Relaxed surfaces of W3Si4 (I4/mmm)

Miller indices refer to the conventional cell with roughly a = 3.2 Å, c = 19.2 Å. A slab's termination, or an adsorbate's site, needn't be the most stable one. Unless it was free, the lattice is the bulk crystal's, which may come from another functional.

A (001) slab (8 Si and 6 W atoms), relaxed in r2SCAN with the first 6 atoms held:
14
Lattice="3.183 0 0 0 3.183 0 0 0 32.3682" pbc="T T F"
W 0 0 12.57
W 1.591 1.591 14.277
Si 0 0 15.503
Si 1.591 1.591 16.865
W 0 0 18.171
Si 1.591 1.591 19.477
Si 0 0 7.464
W 1.591 1.591 8.716
Si 0 0 10
Si 1.591 1.591 11.326
Si 0 0 20.842
W 1.591 1.591 22.091
W 0 0 23.787
Si 1.591 1.591 24.88

A (110) slab (20 Si and 15 W atoms), relaxed in r2SCAN:
35
Lattice="4.5014 0 0 -2.2507 9.4954 0 0 0 23.7428" pbc="T T F"
Si 2.251 1.325 7.315
Si 0 2.745 7.254
Si 2.251 6.751 7.254
Si 0 8.17 7.315
W 0 0 7.426
W 2.251 4.028 7.517
W 0 5.468 7.517
W 2.251 0 9.617
Si 0 1.302 9.563
Si 2.251 2.622 9.61
Si 0 6.873 9.61
Si 2.251 8.193 9.563
W 0 3.909 9.667
W 2.251 5.587 9.667
W 0 0 11.871
Si 2.251 1.294 11.871
Si 0 2.63 11.871
W 2.251 3.891 11.871
W 0 5.605 11.871
Si 2.251 6.865 11.871
Si 0 8.201 11.871
W 2.251 0 14.125
Si 2.251 2.622 14.133
W 0 3.909 14.075
W 2.251 5.587 14.075
Si 0 6.873 14.133
Si 0 1.302 14.18
Si 2.251 8.193 14.18
W 2.251 4.028 16.226
W 0 5.468 16.226
W 0 0 16.317
Si 2.251 1.325 16.427
Si 0 8.17 16.427
Si 0 2.745 16.489
Si 2.251 6.751 16.489

A (103) slab (16 Si and 12 W atoms), relaxed in r2SCAN:
28
Lattice="3.183 0 0 -1.5915 10.6282 0 0 0 25.6685" pbc="T T F"
Si 1.591 3.984 7.469
Si 0 8.213 7.848
W 0 2.091 8.317
W 1.591 6.363 8.619
W 0 10.626 8.918
Si 0 4.493 9.349
Si 1.591 8.78 9.716
Si 1.591 2.572 10.22
Si 0 6.832 10.544
W 0 0.679 11.062
W 1.591 4.921 11.424
W 0 9.136 11.764
Si 0 3.025 12.248
Si 1.591 7.287 12.598
Si 1.591 1.1 13.07
Si 0 5.363 13.42
W 1.591 9.88 13.905
W 1.591 3.466 14.244
W 0 7.709 14.607
Si 0 1.555 15.124
Si 1.591 5.816 15.448
Si 0 10.236 15.953
Si 0 3.894 16.319
W 1.591 8.39 16.751
W 1.591 2.025 17.049
W 0 6.297 17.351
Si 0 0.175 17.821
Si 1.591 4.404 18.2

A (112) slab (40 Si and 30 W atoms), relaxed in r2SCAN:
70
Lattice="4.5014 0 0 0 19.517 0 0 0 25.69" pbc="T T F"
W 0 0.187 7.524
Si 2.251 1.337 7.648
Si 0 2.72 7.918
Si 2.251 11.109 7.926
Si 0 12.601 7.919
W 2.251 3.9 8.448
W 2.251 13.636 8.471
W 0 5.291 8.792
Si 2.251 6.578 8.802
W 0 15.078 8.78
Si 2.251 16.315 8.808
Si 0 17.731 9.112
Si 0 7.924 9.195
W 2.251 19.033 9.538
W 2.251 9.24 9.559
Si 0 10.49 9.664
Si 0 0.798 9.857
Si 2.251 2.039 10.162
Si 2.251 11.803 10.237
W 0 3.289 10.533
W 0 13.048 10.52
W 2.251 4.906 10.905
W 2.251 14.663 10.903
Si 0 6.169 11.142
Si 0 15.937 11.142
Si 2.251 7.442 11.413
Si 2.251 17.22 11.391
W 0 8.714 11.744
W 0 18.469 11.72
Si 2.251 0.21 12.022
Si 2.251 9.96 12.011
Si 0 11.26 12.333
Si 0 1.518 12.362
W 2.251 2.743 12.645
W 2.251 12.511 12.665
W 0 4.42 13.046
W 0 14.169 13.025
Si 2.251 5.645 13.328
Si 2.251 15.42 13.357
Si 0 6.953 13.668
Si 0 16.72 13.679
W 2.251 17.966 13.946
W 2.251 8.211 13.97
Si 0 9.461 14.299
Si 0 19.238 14.277
Si 2.251 0.994 14.548
Si 2.251 10.743 14.548
W 0 2.257 14.786
W 0 12.018 14.787
W 2.251 3.874 15.157
W 2.251 13.632 15.17
Si 0 5.124 15.528
Si 0 14.877 15.453
Si 2.251 6.365 15.833
Si 2.251 16.19 16.026
W 0 17.441 16.131
W 0 7.647 16.152
Si 2.251 18.756 16.495
Si 2.251 8.949 16.578
Si 0 0.585 16.888
W 2.251 1.872 16.899
Si 0 10.365 16.882
W 2.251 11.602 16.91
W 0 3.263 17.242
W 0 13.044 17.219
Si 2.251 4.443 17.772
Si 2.251 14.079 17.771
Si 0 15.571 17.764
Si 0 5.826 18.042
W 2.251 6.976 18.166
